Relaxed structures from a DFT study of these cases:
- (dimethylamino)trimethylsilane adsorbed on bare TiC(100)
- the reaction SiMe3(NMe2) → C5H14NSi* + H* (by C-H scission; SiMe3(NMe2) = (dimethylamino)trimethylsilane) on bare TiC(100)
- the reaction SiMe3(NMe2) → SiMe3* + NMe2* (SiMe3(NMe2) = (dimethylamino)trimethylsilane) on bare TiC(100)

They can include metastable forms and reference structures, such as a clean host or a free molecule. Learned potentials proposed many of the starting structures, and made any amorphous part.

A slab (C57H15NSiTi52), relaxed in r2SCAN+rVV10 with the first 52 atoms held:
126
Lattice="11.0156 0 0 0 11.0156 0 0 0 27.5" pbc="T T F"
C 0 0 6
Ti 2.118 0.424 6
C 4.237 0.847 6
Ti 6.355 1.271 6
C 8.474 1.695 6
Ti 10.592 2.118 6
C 1.695 2.542 6
Ti 3.813 2.966 6
C 5.932 3.389 6
Ti 8.05 3.813 6
C 10.168 4.237 6
Ti 1.271 4.66 6
C 3.389 5.084 6
Ti 5.508 5.508 6
C 7.626 5.932 6
Ti 9.745 6.355 6
C 0.847 6.779 6
Ti 2.966 7.203 6
C 5.084 7.626 6
Ti 7.203 8.05 6
C 9.321 8.474 6
Ti 0.424 8.897 6
C 2.542 9.321 6
Ti 4.66 9.745 6
C 6.779 10.168 6
Ti 8.897 10.592 6
Ti 0 0 8.16
C 2.118 0.424 8.16
Ti 4.237 0.847 8.16
C 6.355 1.271 8.16
Ti 8.474 1.695 8.16
C 10.592 2.118 8.16
Ti 1.695 2.542 8.16
C 3.813 2.966 8.16
Ti 5.932 3.389 8.16
C 8.05 3.813 8.16
Ti 10.168 4.237 8.16
C 1.271 4.66 8.16
Ti 3.389 5.084 8.16
C 5.508 5.508 8.16
Ti 7.626 5.932 8.16
C 9.745 6.355 8.16
Ti 0.847 6.779 8.16
C 2.966 7.203 8.16
Ti 5.084 7.626 8.16
C 7.203 8.05 8.16
Ti 9.321 8.474 8.16
C 0.424 8.897 8.16
Ti 2.542 9.321 8.16
C 4.66 9.745 8.16
Ti 6.779 10.168 8.16
C 8.897 10.592 8.16
C 0.001 -0.001 10.318
Ti 2.118 0.425 10.297
C 4.237 0.847 10.32
Ti 6.355 1.271 10.294
C 8.475 1.695 10.319
Ti 10.592 2.13 10.308
C 1.692 2.543 10.322
Ti 3.812 2.965 10.295
C 5.93 3.389 10.314
Ti 8.061 3.815 10.307
C 10.168 4.237 10.331
Ti 1.257 4.657 10.31
C 3.39 5.085 10.316
Ti 5.508 5.508 10.291
C 7.627 5.932 10.319
Ti 9.75 6.344 10.308
C 0.846 6.777 10.323
Ti 2.964 7.203 10.296
C 5.085 7.627 10.318
Ti 7.203 8.051 10.295
C 9.322 8.474 10.318
Ti 0.424 8.896 10.297
C 2.542 9.321 10.32
Ti 4.66 9.745 10.297
C 6.779 10.168 10.319
Ti 8.898 10.592 10.294
Ti 0 0 12.391
Ti 4.239 0.847 12.396
Ti 8.469 1.689 12.39
Ti 1.698 2.542 12.406
Ti 5.932 3.39 12.386
Ti 3.393 5.085 12.382
Ti 7.621 5.936 12.389
Ti 0.851 6.781 12.406
Ti 5.084 7.627 12.396
Ti 9.322 8.474 12.391
Ti 2.543 9.322 12.397
Ti 6.779 10.167 12.398
C 2.12 0.423 12.504
C 6.355 1.271 12.504
C 10.595 2.108 12.504
C 3.817 2.967 12.497
C 8.034 3.81 12.485
Ti 10.161 4.235 12.518
C 1.276 4.661 12.507
C 5.508 5.508 12.504
C 9.743 6.366 12.503
C 2.972 7.203 12.498
C 7.203 8.051 12.503
C 0.425 8.899 12.503
C 4.661 9.745 12.503
C 8.897 10.592 12.503
H 1.118 2.349 14.868
H 8.357 2.692 14.889
H 7.904 4.968 14.891
H 0.244 6.737 14.882
H 2.482 3.47 15.023
H 1.933 6.217 15.023
N 9.847 4.172 15.051
H 9.991 2.056 15.168
H 9.17 6.182 15.169
C 9.298 2.854 15.429
C 8.836 5.179 15.43
C 1.581 3.102 15.518
C 0.963 6.212 15.524
Si 0.376 4.478 15.92
H 1.894 2.572 16.422
H 1.057 6.814 16.432
H 9.069 2.805 16.502
H 8.606 5.137 16.503
C 0.062 4.412 17.769
H 10.719 3.437 18.106
H 10.373 5.172 18.111
H 1.01 4.599 18.281

A slab (C57H15NSiTi52), relaxed in r2SCAN+rVV10 with the first 52 atoms held:
126
Lattice="11.0156 0 0 0 11.0156 0 0 0 27.5" pbc="T T F"
C 0 0 6
Ti 2.118 0.424 6
C 4.237 0.847 6
Ti 6.355 1.271 6
C 8.474 1.695 6
Ti 10.592 2.118 6
C 1.695 2.542 6
Ti 3.813 2.966 6
C 5.932 3.389 6
Ti 8.05 3.813 6
C 10.168 4.237 6
Ti 1.271 4.66 6
C 3.389 5.084 6
Ti 5.508 5.508 6
C 7.626 5.932 6
Ti 9.745 6.355 6
C 0.847 6.779 6
Ti 2.966 7.203 6
C 5.084 7.626 6
Ti 7.203 8.05 6
C 9.321 8.474 6
Ti 0.424 8.897 6
C 2.542 9.321 6
Ti 4.66 9.745 6
C 6.779 10.168 6
Ti 8.897 10.592 6
Ti 0 0 8.16
C 2.118 0.424 8.16
Ti 4.237 0.847 8.16
C 6.355 1.271 8.16
Ti 8.474 1.695 8.16
C 10.592 2.118 8.16
Ti 1.695 2.542 8.16
C 3.813 2.966 8.16
Ti 5.932 3.389 8.16
C 8.05 3.813 8.16
Ti 10.168 4.237 8.16
C 1.271 4.66 8.16
Ti 3.389 5.084 8.16
C 5.508 5.508 8.16
Ti 7.626 5.932 8.16
C 9.745 6.355 8.16
Ti 0.847 6.779 8.16
C 2.966 7.203 8.16
Ti 5.084 7.626 8.16
C 7.203 8.05 8.16
Ti 9.321 8.474 8.16
C 0.424 8.897 8.16
Ti 2.542 9.321 8.16
C 4.66 9.745 8.16
Ti 6.779 10.168 8.16
C 8.897 10.592 8.16
C 0 0 10.319
Ti 2.119 0.423 10.296
C 4.237 0.847 10.318
Ti 6.356 1.271 10.297
C 8.474 1.695 10.319
Ti 10.592 2.118 10.296
C 1.695 2.542 10.319
Ti 3.813 2.969 10.3
C 5.932 3.39 10.32
Ti 8.05 3.815 10.298
C 10.167 4.237 10.319
Ti 1.274 4.662 10.3
C 3.39 5.085 10.324
Ti 5.507 5.508 10.303
C 7.626 5.931 10.321
Ti 9.743 6.354 10.298
C 0.848 6.779 10.32
Ti 2.967 7.2 10.301
C 5.084 7.626 10.321
Ti 7.203 8.048 10.299
C 9.322 8.474 10.318
Ti 0.424 8.897 10.297
C 2.543 9.321 10.32
Ti 4.661 9.744 10.296
C 6.779 10.169 10.318
Ti 8.898 10.593 10.296
Ti 0 0 12.398
Ti 4.237 0.847 12.395
Ti 8.474 1.695 12.398
Ti 1.693 2.539 12.394
Ti 5.933 3.387 12.396
Ti 10.171 4.237 12.397
Ti 3.389 5.085 12.425
Ti 7.627 5.931 12.412
Ti 0.845 6.78 12.397
Ti 5.085 7.631 12.4
Ti 9.322 8.476 12.394
Ti 2.543 9.321 12.398
Ti 6.78 10.169 12.395
C 2.118 0.424 12.503
C 6.356 1.27 12.501
C 10.592 2.118 12.502
C 3.813 2.957 12.494
C 8.051 3.81 12.504
C 1.265 4.659 12.498
C 5.508 5.507 12.508
C 9.747 6.357 12.503
C 2.965 7.208 12.505
C 7.205 8.057 12.497
C 0.424 8.898 12.502
C 4.661 9.745 12.503
C 8.898 10.593 12.501
H 3.387 4.181 14.705
H 7.615 6.461 14.732
H 3.281 5.934 15.046
H 6.18 3.085 15.083
H 5.691 7.888 15.069
C 3.379 4.941 15.498
H 7.703 4.875 15.543
C 7.423 5.919 15.68
C 5.8 3.146 16.109
H 2.476 4.76 16.087
N 6.048 6.057 16.068
C 5.596 7.428 16.07
H 5.083 2.33 16.231
H 8.116 6.372 16.406
H 4.548 7.498 16.37
Si 4.969 4.776 16.486
H 6.645 2.946 16.773
H 6.184 8.056 16.755
C 4.517 4.834 18.304
H 3.834 4.021 18.566
H 4.016 5.772 18.556
H 5.402 4.75 18.939

A slab (C57H15NSiTi52), relaxed in r2SCAN+rVV10 with the first 52 atoms held:
126
Lattice="11.0156 0 0 0 11.0156 0 0 0 27.5" pbc="T T F"
C 0 0 6
Ti 2.118 0.424 6
C 4.237 0.847 6
Ti 6.355 1.271 6
C 8.474 1.695 6
Ti 10.592 2.118 6
C 1.695 2.542 6
Ti 3.813 2.966 6
C 5.932 3.389 6
Ti 8.05 3.813 6
C 10.168 4.237 6
Ti 1.271 4.66 6
C 3.389 5.084 6
Ti 5.508 5.508 6
C 7.626 5.932 6
Ti 9.745 6.355 6
C 0.847 6.779 6
Ti 2.966 7.203 6
C 5.084 7.626 6
Ti 7.203 8.05 6
C 9.321 8.474 6
Ti 0.424 8.897 6
C 2.542 9.321 6
Ti 4.66 9.745 6
C 6.779 10.168 6
Ti 8.897 10.592 6
Ti 0 0 8.16
C 2.118 0.424 8.16
Ti 4.237 0.847 8.16
C 6.355 1.271 8.16
Ti 8.474 1.695 8.16
C 10.592 2.118 8.16
Ti 1.695 2.542 8.16
C 3.813 2.966 8.16
Ti 5.932 3.389 8.16
C 8.05 3.813 8.16
Ti 10.168 4.237 8.16
C 1.271 4.66 8.16
Ti 3.389 5.084 8.16
C 5.508 5.508 8.16
Ti 7.626 5.932 8.16
C 9.745 6.355 8.16
Ti 0.847 6.779 8.16
C 2.966 7.203 8.16
Ti 5.084 7.626 8.16
C 7.203 8.05 8.16
Ti 9.321 8.474 8.16
C 0.424 8.897 8.16
Ti 2.542 9.321 8.16
C 4.66 9.745 8.16
Ti 6.779 10.168 8.16
C 8.897 10.592 8.16
C 0.001 0 10.318
Ti 2.118 0.423 10.295
C 4.237 0.846 10.319
Ti 6.358 1.26 10.306
C 8.474 1.694 10.319
Ti 10.592 2.118 10.295
C 1.695 2.542 10.319
Ti 3.813 2.966 10.294
C 5.931 3.391 10.314
Ti 8.05 3.813 10.292
C 10.169 4.236 10.318
Ti 1.271 4.66 10.296
C 3.389 5.084 10.319
Ti 5.508 5.509 10.296
C 7.626 5.931 10.316
Ti 9.744 6.357 10.296
C 0.848 6.779 10.319
Ti 2.967 7.203 10.297
C 5.085 7.628 10.322
Ti 7.2 8.064 10.311
C 9.319 8.475 10.323
Ti 0.422 8.897 10.298
C 2.542 9.32 10.318
Ti 4.672 9.745 10.308
C 6.779 10.169 10.331
Ti 8.887 10.587 10.309
Ti 0 0 12.39
Ti 4.231 0.851 12.389
Ti 8.477 1.701 12.389
Ti 1.694 2.542 12.397
Ti 5.931 3.389 12.386
Ti 10.168 4.238 12.396
Ti 3.389 5.083 12.396
Ti 7.626 5.927 12.382
Ti 0.849 6.777 12.397
Ti 5.083 7.624 12.405
Ti 9.322 8.469 12.409
Ti 2.542 9.321 12.391
C 2.118 0.424 12.503
C 6.351 1.287 12.485
C 10.593 2.118 12.503
C 3.812 2.966 12.503
C 8.05 3.813 12.503
C 1.272 4.66 12.503
C 5.509 5.503 12.497
C 9.745 6.349 12.499
C 2.965 7.2 12.505
C 7.204 8.045 12.507
C 0.425 8.896 12.503
C 4.65 9.741 12.504
Ti 6.779 10.176 12.517
C 8.908 10.595 12.502
H 4.944 8.186 14.845
H 9.294 9.112 14.847
H 5.223 0.944 14.899
H 7.496 1.429 14.89
H 8.789 7.415 14.964
H 6.044 6.817 15.091
N 6.724 10.492 15.054
H 8.725 0.178 15.17
H 4.611 10.317 15.178
C 5.4 0.005 15.438
C 7.719 0.501 15.431
C 5.674 7.743 15.535
C 8.786 8.375 15.483
Si 7.056 8.95 15.915
H 5.118 7.481 16.44
H 9.405 8.267 16.378
H 5.35 0.233 16.511
H 7.675 0.731 16.503
C 7.03 9.259 17.767
H 6.073 9.645 18.123
H 7.819 9.94 18.094
H 7.201 8.305 18.274

A slab (C57H15NSiTi52), relaxed in r2SCAN+rVV10 with the first 52 atoms held:
126
Lattice="11.0156 0 0 0 11.0156 0 0 0 27.5" pbc="T T F"
C 0 0 6
Ti 2.118 0.424 6
C 4.237 0.847 6
Ti 6.355 1.271 6
C 8.474 1.695 6
Ti 10.592 2.118 6
C 1.695 2.542 6
Ti 3.813 2.966 6
C 5.932 3.389 6
Ti 8.05 3.813 6
C 10.168 4.237 6
Ti 1.271 4.66 6
C 3.389 5.084 6
Ti 5.508 5.508 6
C 7.626 5.932 6
Ti 9.745 6.355 6
C 0.847 6.779 6
Ti 2.966 7.203 6
C 5.084 7.626 6
Ti 7.203 8.05 6
C 9.321 8.474 6
Ti 0.424 8.897 6
C 2.542 9.321 6
Ti 4.66 9.745 6
C 6.779 10.168 6
Ti 8.897 10.592 6
Ti 0 0 8.16
C 2.118 0.424 8.16
Ti 4.237 0.847 8.16
C 6.355 1.271 8.16
Ti 8.474 1.695 8.16
C 10.592 2.118 8.16
Ti 1.695 2.542 8.16
C 3.813 2.966 8.16
Ti 5.932 3.389 8.16
C 8.05 3.813 8.16
Ti 10.168 4.237 8.16
C 1.271 4.66 8.16
Ti 3.389 5.084 8.16
C 5.508 5.508 8.16
Ti 7.626 5.932 8.16
C 9.745 6.355 8.16
Ti 0.847 6.779 8.16
C 2.966 7.203 8.16
Ti 5.084 7.626 8.16
C 7.203 8.05 8.16
Ti 9.321 8.474 8.16
C 0.424 8.897 8.16
Ti 2.542 9.321 8.16
C 4.66 9.745 8.16
Ti 6.779 10.168 8.16
C 8.897 10.592 8.16
C 0.001 0 10.322
Ti 2.116 0.425 10.301
C 4.237 0.847 10.319
Ti 6.356 1.271 10.297
C 8.474 1.695 10.32
Ti 10.593 2.118 10.305
C 1.694 2.541 10.322
Ti 3.812 2.966 10.298
C 5.931 3.39 10.318
Ti 8.051 3.812 10.298
C 10.168 4.237 10.32
Ti 1.27 4.659 10.3
C 3.389 5.084 10.319
Ti 5.507 5.508 10.295
C 7.626 5.933 10.318
Ti 9.745 6.354 10.298
C 0.847 6.778 10.319
Ti 2.965 7.202 10.296
C 5.084 7.626 10.319
Ti 7.203 8.05 10.297
C 9.321 8.474 10.319
Ti 0.424 8.899 10.299
C 2.542 9.32 10.319
Ti 4.661 9.744 10.296
C 6.779 10.168 10.319
Ti 8.899 10.594 10.3
Ti 4.24 0.846 12.395
Ti 8.471 1.697 12.405
Ti 1.698 2.542 12.411
Ti 5.93 3.391 12.394
Ti 10.165 4.238 12.406
Ti 3.39 5.086 12.397
Ti 7.624 5.932 12.395
Ti 0.848 6.779 12.397
Ti 5.084 7.627 12.398
Ti 9.32 8.471 12.396
Ti 2.544 9.319 12.394
Ti 6.779 10.169 12.397
Ti 0 11.012 12.415
C 2.124 0.421 12.503
C 6.353 1.272 12.504
C 10.591 2.119 12.506
C 3.817 2.967 12.498
C 8.042 3.818 12.495
C 1.272 4.664 12.503
C 5.507 5.509 12.502
C 9.743 6.357 12.504
C 2.966 7.202 12.502
C 7.201 8.05 12.502
C 0.425 8.893 12.501
C 4.661 9.744 12.501
C 8.893 10.59 12.502
H 10.316 0.081 14.766
H 8.398 1.991 14.841
H 1.437 3.119 14.806
H 9.863 4.172 14.803
H 0.955 10.6 15.208
H 2.53 1.843 15.399
C 0.013 10.996 15.595
C 1.743 2.543 15.69
C 8.603 2.013 15.933
C 9.947 4.001 15.898
N 9.877 2.606 16.239
H 10.884 4.451 16.225
H 8.541 0.986 16.293
H 9.118 4.562 16.347
H 10.607 10.236 16.259
Si 0.289 1.632 16.44
H 7.78 2.585 16.378
H 2.189 3.268 16.376
C 0.645 1.318 18.248
H 1.539 0.7 18.373
H 10.828 0.799 18.728
H 0.808 2.255 18.786

A slab (C57H15NSiTi52), relaxed in r2SCAN+rVV10 with the first 52 atoms held:
126
Lattice="11.0156 0 0 0 11.0156 0 0 0 27.5" pbc="T T F"
C 0 0 6
Ti 2.118 0.424 6
C 4.237 0.847 6
Ti 6.355 1.271 6
C 8.474 1.695 6
Ti 10.592 2.118 6
C 1.695 2.542 6
Ti 3.813 2.966 6
C 5.932 3.389 6
Ti 8.05 3.813 6
C 10.168 4.237 6
Ti 1.271 4.66 6
C 3.389 5.084 6
Ti 5.508 5.508 6
C 7.626 5.932 6
Ti 9.745 6.355 6
C 0.847 6.779 6
Ti 2.966 7.203 6
C 5.084 7.626 6
Ti 7.203 8.05 6
C 9.321 8.474 6
Ti 0.424 8.897 6
C 2.542 9.321 6
Ti 4.66 9.745 6
C 6.779 10.168 6
Ti 8.897 10.592 6
Ti 0 0 8.16
C 2.118 0.424 8.16
Ti 4.237 0.847 8.16
C 6.355 1.271 8.16
Ti 8.474 1.695 8.16
C 10.592 2.118 8.16
Ti 1.695 2.542 8.16
C 3.813 2.966 8.16
Ti 5.932 3.389 8.16
C 8.05 3.813 8.16
Ti 10.168 4.237 8.16
C 1.271 4.66 8.16
Ti 3.389 5.084 8.16
C 5.508 5.508 8.16
Ti 7.626 5.932 8.16
C 9.745 6.355 8.16
Ti 0.847 6.779 8.16
C 2.966 7.203 8.16
Ti 5.084 7.626 8.16
C 7.203 8.05 8.16
Ti 9.321 8.474 8.16
C 0.424 8.897 8.16
Ti 2.542 9.321 8.16
C 4.66 9.745 8.16
Ti 6.779 10.168 8.16
C 8.897 10.592 8.16
C 11.014 0 10.319
Ti 2.119 0.424 10.294
C 4.237 0.847 10.319
Ti 6.356 1.27 10.297
C 8.473 1.696 10.318
Ti 10.591 2.119 10.295
C 1.694 2.542 10.319
Ti 3.813 2.966 10.297
C 5.932 3.389 10.32
Ti 8.05 3.814 10.297
C 10.168 4.236 10.318
Ti 1.271 4.66 10.295
C 3.389 5.084 10.319
Ti 5.509 5.508 10.297
C 7.628 5.933 10.322
Ti 9.739 6.366 10.309
C 0.846 6.779 10.319
Ti 2.965 7.202 10.292
C 5.084 7.625 10.316
Ti 7.217 8.052 10.31
C 9.321 8.474 10.331
Ti 0.412 8.895 10.307
C 2.544 9.322 10.314
Ti 4.661 9.745 10.295
C 6.781 10.167 10.322
Ti 8.898 10.581 10.308
Ti 0.005 0.005 12.39
Ti 4.235 0.847 12.397
Ti 8.474 1.695 12.392
Ti 1.695 2.543 12.397
Ti 5.93 3.388 12.397
Ti 10.168 4.237 12.391
Ti 3.39 5.084 12.396
Ti 7.622 5.93 12.407
Ti 0.852 6.775 12.39
Ti 5.08 7.626 12.382
Ti 2.542 9.321 12.386
Ti 6.777 10.17 12.402
C 2.118 0.424 12.504
C 6.353 1.272 12.504
C 10.592 2.118 12.504
C 3.812 2.966 12.503
C 8.049 3.811 12.504
C 1.271 4.66 12.503
C 5.502 5.507 12.5
C 9.746 6.344 12.504
C 2.966 7.202 12.502
C 7.198 8.048 12.505
Ti 9.326 8.476 12.52
C 0.439 8.901 12.484
C 4.658 9.743 12.498
C 8.893 10.602 12.504
H 6.218 9.316 14.78
H 8.243 5.971 14.88
H 0.572 7.756 14.865
H 0.118 10.021 14.89
H 6.557 6.493 15.048
N 9.643 8.542 15.056
H 9.497 10.658 15.142
H 10.336 6.537 15.182
C 10.669 7.544 15.425
C 10.187 9.866 15.423
C 7.532 6.484 15.541
H 7.306 10.532 15.483
C 6.858 9.547 15.637
Si 8.123 8.211 15.96
H 7.445 5.864 16.437
H 10.92 7.599 16.493
H 6.194 9.634 16.503
H 10.407 9.931 16.497
C 8.492 8.254 17.801
H 9.22 7.502 18.109
H 8.843 9.23 18.143
H 7.564 8.042 18.339

A slab (C57H15NSiTi52), relaxed in r2SCAN+rVV10 with the first 52 atoms held:
126
Lattice="11.0156 0 0 0 11.0156 0 0 0 27.5" pbc="T T F"
C 0 0 6
Ti 2.118 0.424 6
C 4.237 0.847 6
Ti 6.355 1.271 6
C 8.474 1.695 6
Ti 10.592 2.118 6
C 1.695 2.542 6
Ti 3.813 2.966 6
C 5.932 3.389 6
Ti 8.05 3.813 6
C 10.168 4.237 6
Ti 1.271 4.66 6
C 3.389 5.084 6
Ti 5.508 5.508 6
C 7.626 5.932 6
Ti 9.745 6.355 6
C 0.847 6.779 6
Ti 2.966 7.203 6
C 5.084 7.626 6
Ti 7.203 8.05 6
C 9.321 8.474 6
Ti 0.424 8.897 6
C 2.542 9.321 6
Ti 4.66 9.745 6
C 6.779 10.168 6
Ti 8.897 10.592 6
Ti 0 0 8.16
C 2.118 0.424 8.16
Ti 4.237 0.847 8.16
C 6.355 1.271 8.16
Ti 8.474 1.695 8.16
C 10.592 2.118 8.16
Ti 1.695 2.542 8.16
C 3.813 2.966 8.16
Ti 5.932 3.389 8.16
C 8.05 3.813 8.16
Ti 10.168 4.237 8.16
C 1.271 4.66 8.16
Ti 3.389 5.084 8.16
C 5.508 5.508 8.16
Ti 7.626 5.932 8.16
C 9.745 6.355 8.16
Ti 0.847 6.779 8.16
C 2.966 7.203 8.16
Ti 5.084 7.626 8.16
C 7.203 8.05 8.16
Ti 9.321 8.474 8.16
C 0.424 8.897 8.16
Ti 2.542 9.321 8.16
C 4.66 9.745 8.16
Ti 6.779 10.168 8.16
C 8.897 10.592 8.16
C 0 0 10.319
Ti 2.12 0.423 10.3
C 4.236 0.847 10.32
Ti 6.353 1.271 10.298
C 8.475 1.696 10.318
Ti 10.592 2.118 10.297
C 1.695 2.542 10.32
Ti 3.813 2.963 10.298
C 5.932 3.39 10.318
Ti 8.05 3.814 10.296
C 10.168 4.237 10.319
Ti 1.271 4.66 10.296
C 3.389 5.084 10.319
Ti 5.507 5.511 10.3
C 7.626 5.932 10.32
Ti 9.745 6.356 10.296
C 0.847 6.778 10.318
Ti 2.968 7.204 10.301
C 5.084 7.626 10.324
Ti 7.2 8.05 10.301
C 9.321 8.474 10.319
Ti 0.424 8.897 10.298
C 2.543 9.321 10.322
Ti 4.66 9.743 10.305
C 6.779 10.168 10.321
Ti 8.897 10.592 10.297
Ti 11.014 0.001 12.397
Ti 4.238 0.848 12.41
Ti 8.473 1.697 12.395
Ti 1.694 2.542 12.398
Ti 5.933 3.392 12.393
Ti 10.169 4.237 12.398
Ti 3.388 5.08 12.394
Ti 7.628 5.931 12.397
Ti 0.847 6.778 12.395
Ti 5.084 7.624 12.424
Ti 9.321 8.474 12.397
Ti 2.539 9.319 12.404
Ti 6.783 10.171 12.4
C 2.116 0.425 12.505
C 6.363 1.276 12.493
C 10.593 2.119 12.503
C 3.813 2.968 12.503
C 8.051 3.814 12.502
C 1.27 4.66 12.502
C 5.509 5.503 12.499
C 9.745 6.355 12.503
C 2.959 7.199 12.501
C 7.208 8.051 12.502
C 0.421 8.896 12.498
C 4.661 9.746 12.506
C 8.899 10.594 12.503
H 4.796 0.975 14.699
H 5.727 8.047 14.776
H 2.359 9.841 14.884
H 4.262 7.041 14.971
H 6.83 10.559 15.041
C 5.006 7.644 15.5
C 4.472 0.739 15.735
H 1.901 8.337 15.701
H 3.384 0.721 15.763
C 2.404 9.297 15.835
H 5.569 6.966 16.146
C 6.479 10.488 16.09
N 5.04 10.515 16.185
H 4.82 1.59 16.336
Si 4.159 9.044 16.43
H 6.887 9.566 16.509
H 1.811 9.883 16.543
H 6.933 0.317 16.623
C 4.126 8.575 18.24
H 3.618 7.619 18.392
H 5.139 8.474 18.637
H 3.609 9.33 18.837

A slab (C57H15NSiTi52), relaxed in r2SCAN+rVV10 with the first 52 atoms held:
126
Lattice="11.0156 0 0 0 11.0156 0 0 0 27.5" pbc="T T F"
C 0 0 6
Ti 2.118 0.424 6
C 4.237 0.847 6
Ti 6.355 1.271 6
C 8.474 1.695 6
Ti 10.592 2.118 6
C 1.695 2.542 6
Ti 3.813 2.966 6
C 5.932 3.389 6
Ti 8.05 3.813 6
C 10.168 4.237 6
Ti 1.271 4.66 6
C 3.389 5.084 6
Ti 5.508 5.508 6
C 7.626 5.932 6
Ti 9.745 6.355 6
C 0.847 6.779 6
Ti 2.966 7.203 6
C 5.084 7.626 6
Ti 7.203 8.05 6
C 9.321 8.474 6
Ti 0.424 8.897 6
C 2.542 9.321 6
Ti 4.66 9.745 6
C 6.779 10.168 6
Ti 8.897 10.592 6
Ti 0 0 8.16
C 2.118 0.424 8.16
Ti 4.237 0.847 8.16
C 6.355 1.271 8.16
Ti 8.474 1.695 8.16
C 10.592 2.118 8.16
Ti 1.695 2.542 8.16
C 3.813 2.966 8.16
Ti 5.932 3.389 8.16
C 8.05 3.813 8.16
Ti 10.168 4.237 8.16
C 1.271 4.66 8.16
Ti 3.389 5.084 8.16
C 5.508 5.508 8.16
Ti 7.626 5.932 8.16
C 9.745 6.355 8.16
Ti 0.847 6.779 8.16
C 2.966 7.203 8.16
Ti 5.084 7.626 8.16
C 7.203 8.05 8.16
Ti 9.321 8.474 8.16
C 0.424 8.897 8.16
Ti 2.542 9.321 8.16
C 4.66 9.745 8.16
Ti 6.779 10.168 8.16
C 8.897 10.592 8.16
C 11.013 0 10.316
Ti 2.112 0.424 10.294
C 4.24 0.847 10.326
Ti 6.362 1.254 10.31
C 8.47 1.69 10.321
Ti 10.59 2.118 10.294
C 1.692 2.542 10.314
Ti 3.812 2.972 10.285
C 5.932 3.391 10.31
Ti 8.05 3.814 10.291
C 10.168 4.236 10.315
Ti 1.269 4.661 10.292
C 3.389 5.084 10.317
Ti 5.509 5.514 10.302
C 7.628 5.928 10.314
Ti 9.745 6.352 10.291
C 0.846 6.777 10.315
Ti 2.978 7.206 10.309
C 5.088 7.633 10.345
Ti 7.187 8.064 10.325
C 9.321 8.476 10.318
Ti 0.418 8.896 10.29
C 2.544 9.318 10.329
Ti 4.691 9.738 10.335
C 6.775 10.163 10.319
Ti 8.881 10.588 10.308
Ti 11.006 0.002 12.395
Ti 4.221 0.892 12.374
Ti 8.476 1.703 12.396
Ti 1.687 2.543 12.391
Ti 5.935 3.384 12.381
Ti 10.169 4.235 12.395
Ti 3.382 5.075 12.389
Ti 7.64 5.925 12.386
Ti 0.847 6.773 12.391
Ti 9.328 8.462 12.385
Ti 2.499 9.315 12.385
C 2.108 0.433 12.491
C 6.354 1.301 12.502
C 10.59 2.122 12.497
C 3.807 2.966 12.492
C 8.053 3.813 12.499
C 1.268 4.657 12.498
C 5.504 5.489 12.483
C 9.749 6.35 12.498
C 2.952 7.19 12.504
Ti 5.098 7.566 12.537
C 7.236 8.027 12.491
C 0.422 8.894 12.499
C 4.625 9.74 12.51
C 8.917 10.595 12.503
Ti 6.825 10.166 12.626
H 4.82 10.069 13.556
H 6.612 5.724 14.796
C 6.664 10.076 14.873
H 7.457 7.282 15.011
N 5.34 7.405 14.983
H 3.037 9.27 14.976
H 4.269 5.592 15.078
H 6.554 0.099 15.212
H 7.678 9.767 15.154
C 6.592 6.691 15.315
H 3.27 7.04 15.278
C 4.231 6.594 15.523
H 3.66 10.817 15.551
C 3.675 9.739 15.733
Si 5.433 9.049 15.76
H 6.659 6.484 16.39
H 4.312 6.471 16.611
H 3.187 9.567 16.696
C 5.861 8.804 17.574
H 6.899 8.497 17.719
H 5.215 8.086 18.087
H 5.739 9.766 18.08
